Relaxed structures from a DFT study of an O vacancy near the interface of amorphous Al2O3 on ZnO(11-20)

They can include metastable forms and reference structures, such as a clean host or a free molecule. Learned potentials proposed many of the starting structures, and made any amorphous part.

A reaction's end (Al50HO138Zn64, charge +1), relaxed in HSE06:
253
Lattice="11.2082 0 0 0 10.4233 0 0 0 24.4161" pbc="T T T"
Zn 7.523 2.715 0.231
O 3.936 7.178 0.502
O 9.658 1.759 0.578
Zn 3.821 5.173 0.592
O 7.543 10.055 0.588
Zn 9.538 10.223 0.575
O 1.85 4.644 0.745
O 7.552 4.6 0.739
O 3.767 2.102 0.83
Zn 1.843 2.634 0.771
O 9.46 7.298 0.823
Zn 1.983 7.936 0.76
Zn 7.619 7.937 0.798
O 1.991 9.831 0.829
Zn 3.736 0.091 0.903
Zn 9.306 5.261 0.905
O 6.69 2.099 2.228
Zn 10.33 2.546 2.25
Zn 6.61 5.228 2.246
Zn 4.808 7.835 2.243
Zn 6.705 0.147 2.288
O 4.702 4.676 2.288
O 4.85 9.823 2.335
O 10.364 9.801 2.343
Zn 1.018 0.008 2.355
O 1.025 2 2.387
Zn 4.85 2.703 2.385
O 10.385 4.55 2.377
O 1.107 7.205 2.428
O 6.667 7.228 2.354
Zn 10.462 7.844 2.411
Zn 1.017 5.252 2.453
O 9.463 1.996 3.938
Zn 7.604 2.641 3.857
O 7.573 4.622 3.934
Zn 3.825 5.265 3.937
O 3.892 7.241 3.909
O 7.589 9.841 3.916
Zn 3.883 0.014 3.951
Zn 9.467 0.014 3.959
O 3.882 2.006 3.961
Zn 1.996 2.602 3.987
O 1.977 4.589 4.024
Zn 9.448 5.215 3.985
O 9.468 7.195 3.998
Zn 2.02 7.866 4.02
Zn 7.606 7.858 3.951
O 2.008 9.838 3.999
Zn 6.7 0.062 5.549
Zn 6.661 5.229 5.487
Zn 4.817 7.847 5.542
Zn 1.064 0.004 5.606
O 1.059 1.988 5.617
O 6.718 2.059 5.574
Zn 4.821 2.622 5.567
Zn 10.397 2.601 5.557
O 4.803 4.615 5.553
O 10.332 4.587 5.642
Zn 1.01 5.208 5.629
O 1.075 7.189 5.63
O 6.687 7.192 5.598
Zn 10.413 7.818 5.602
O 4.841 9.822 5.562
O 10.399 9.803 5.597
Zn 9.502 0.012 7.239
O 3.912 1.982 7.191
O 9.471 2.008 7.217
Zn 2.028 2.572 7.227
Zn 7.63 2.711 7.184
O 1.985 4.556 7.218
Zn 3.811 5.21 7.156
O 9.481 7.135 7.219
O 3.901 7.184 7.174
Zn 2.023 7.81 7.24
Zn 7.655 7.861 7.184
O 2.027 9.788 7.209
O 7.638 9.81 7.154
Zn 3.893 10.419 7.175
Zn 9.373 5.162 7.26
Zn 6.58 5.284 8.083
O 4.883 4.587 8.737
O 6.773 1.96 8.806
Zn 10.474 2.533 8.834
Zn 4.894 2.59 8.783
O 10.408 4.524 8.833
O 6.719 7.103 8.798
Zn 4.843 7.798 8.797
Zn 10.465 7.757 8.807
O 10.445 9.733 8.833
O 4.86 9.767 8.765
Zn 1.099 10.388 8.844
Zn 6.727 10.377 8.799
O 1.143 1.951 8.88
Zn 1.095 5.144 8.867
O 1.123 7.128 8.874
H 7.704 4.459 9.495
O 4.008 1.954 10.4
Zn 7.769 2.293 10.449
O 7.83 4.349 10.444
Zn 3.951 5.146 10.406
O 3.964 7.12 10.415
O 9.56 7.078 10.425
Zn 7.682 7.697 10.439
O 2.053 9.713 10.405
O 7.686 9.675 10.363
Zn 3.902 10.386 10.374
O 9.643 1.78 10.463
Zn 2.126 2.542 10.506
O 2.069 4.541 10.467
Zn 2.09 7.748 10.473
Zn 9.702 5.12 10.573
Zn 9.591 10.201 10.569
O 4.923 9.716 11.913
O 6.805 1.797 12.088
Zn 10.668 2.33 12.055
Zn 4.896 2.477 12.093
O 10.586 4.316 12.111
O 4.919 4.508 12.071
Zn 6.795 5.081 12.085
Zn 10.478 7.607 12.11
Zn 4.874 7.729 12.064
Zn 6.808 10.178 12.117
O 1.342 1.772 12.163
Zn 1.211 5.078 12.234
O 6.747 7.049 12.219
O 1.234 7.137 12.243
O 10.55 9.579 12.217
Zn 1.225 10.227 12.167
O 8.046 4.103 13.109
O 9.231 6.465 13.174
O 8.113 9.217 13.164
O 2.688 9.383 13.22
O 9.323 1.514 13.428
O 3.754 1.585 13.392
O 2.496 4.142 13.379
O 3.764 6.76 13.398
Al 7.786 2.432 13.464
Al 4.17 10.302 13.509
Al 4.015 5.008 13.595
Al 7.883 7.53 13.579
Al 2.301 7.737 13.595
Al 9.699 4.8 13.667
Al 2.205 2.376 13.8
Al 9.602 9.914 13.92
O 0.578 2.86 14.368
O 0.217 5.535 14.369
O 5.586 9.971 14.419
O 11.104 0.241 14.618
O 6.802 1.996 14.839
O 4.932 4.209 14.848
O 9.938 8.298 14.832
Al 10.406 1.926 14.861
O 9.519 3.684 15.086
O 1.373 8.112 15.099
Al 11.164 7.057 15.185
Al 1.278 4.332 15.318
O 7.522 7.293 15.318
Al 6.8 0.263 15.392
O 8.559 10.367 15.507
O 2.425 0.382 15.706
O 2.743 5.538 15.697
Al 0.999 9.851 15.722
O 2.526 2.98 15.761
Al 6.161 3.209 15.969
Al 3.79 4.147 16.251
O 6.865 4.845 16.261
O 4.978 7.702 16.327
Al 8.967 7.773 16.278
Al 6.304 6.515 16.429
O 10.133 1.803 16.614
O 10.299 6.638 16.653
Al 9.97 3.558 16.796
Al 3.167 1.502 16.861
O 4.651 2.68 16.929
O 0.36 4.352 16.885
Al 3.441 6.733 16.979
O 6.333 0.071 17.066
Al 9.449 0.165 17.088
O 11.094 9.723 17.208
O 7.275 2.741 17.366
O 4.545 5.364 17.464
Al 5.022 9.116 17.622
O 1.726 6.809 17.72
O 8.702 8.788 17.668
O 3.929 0.057 17.837
Al 7.424 4.569 17.921
Al 0.182 5.903 17.994
O 7.209 6.582 17.992
O 9.191 4.428 18.147
Al 7.028 1.252 18.232
O 2.157 1.609 18.434
O 3.868 7.889 18.398
O 8.676 0.725 18.62
O 2.772 4.162 18.878
Al 7.584 8.087 18.866
Al 11.107 9.037 18.865
Al 4.497 4.494 19.036
Al 1.324 3.055 19.114
O 10.691 7.316 19.126
Al 2.351 7.656 19.138
O 6.137 9.098 19.134
Al 2.833 0.144 19.185
O 6.253 4.174 19.231
O 1.635 9.251 19.297
O 10.865 2.393 19.363
O 0.384 4.753 19.411
Al 9.966 3.951 19.741
O 6.289 1.472 19.913
Al 9.684 1.267 20.08
O 10.39 9.957 20.194
O 8.642 2.78 20.303
Al 5.723 10.256 20.434
Al 6.968 3.133 20.506
O 2.175 6.651 20.483
O 8.148 7.733 20.489
Al 9.795 6.967 20.637
O 3.92 10.311 20.641
Al 2.321 4.816 20.671
O 4.186 4.74 20.779
O 1.764 3.052 20.882
O 9.467 5.239 20.891
O 6.872 4.374 21.797
O 11.024 7.634 21.765
O 6.634 9.652 21.825
O 1.382 0.166 22.022
O 10.135 1.186 21.967
Al 10.876 9.944 21.955
Al 5.283 5.081 22.093
O 5.455 6.84 22.138
Al 1.599 7.11 22.131
Al 7.094 7.785 22.1
Al 1.646 1.967 22.202
Al 3.14 10.118 22.317
O 1.831 5.292 22.365
Al 8.642 4.949 22.477
O 2.933 8.282 22.52
O 3.302 1.575 22.71
O 8.467 6.788 22.773
O 8.79 3.323 23.107
Al 10.118 2.279 23.363
Al 4.573 7.927 23.389
O 10.16 9.233 23.432
O 0.674 2.742 23.5
O 4.628 4.172 23.493
Al 10.217 7.374 23.536
O 6.119 1.574 23.636
O 10.306 5.338 23.586
O 4.511 9.814 23.561
Al 6.354 10.162 23.591
Al 4.55 2.397 23.659
Al 0.845 5.131 23.769
O 6.382 8.253 23.789
O 0.872 7.014 23.904
